Relaxed structures from a DFT study of a free-standing (100) film of 8 cation layers cut from body-centred tetragonal (P42/mnm) AlN; indexed on a 5.3 × 5.3 × 3.1 Å cell, bare

They can include metastable forms, forms that only their symmetry keeps from distorting, and reference structures, such as a clean host or a free molecule. Many lattices were held, and may come from another functional. Learned potentials proposed many of the starting structures, and made any amorphous part.

A film (16 Al and 16 N atoms), relaxed in r2SCAN+rVV10:
32
Lattice="3.0968 0 0 0 5.2741 0 0 0 32.9" pbc="T T F"
N 1.536 4.326 7.023
Al 1.536 0.797 7.196
N 3.085 1.678 7.582
Al 3.084 3.588 7.597
Al 3.084 1.74 9.535
N 3.084 3.593 9.571
N 1.536 0.964 10.197
Al 1.536 4.329 10.253
Al 1.536 0.93 12.119
N 1.536 4.311 12.171
N 3.085 1.671 12.834
Al 3.084 3.578 12.887
Al 3.084 1.707 14.746
N 3.084 3.612 14.796
N 1.536 0.976 15.471
Al 1.536 4.343 15.521
Al 1.536 0.94 17.38
N 1.536 4.308 17.43
N 3.085 1.672 18.104
Al 3.084 3.576 18.155
Al 3.084 1.706 20.014
N 3.084 3.613 20.067
N 1.536 0.973 20.729
Al 1.536 4.354 20.782
Al 1.536 0.957 22.647
N 1.536 4.322 22.704
N 3.085 1.694 23.329
Al 3.084 3.547 23.365
Al 3.085 1.7 25.304
N 3.084 3.61 25.318
Al 1.536 4.491 25.704
N 1.536 0.961 25.877
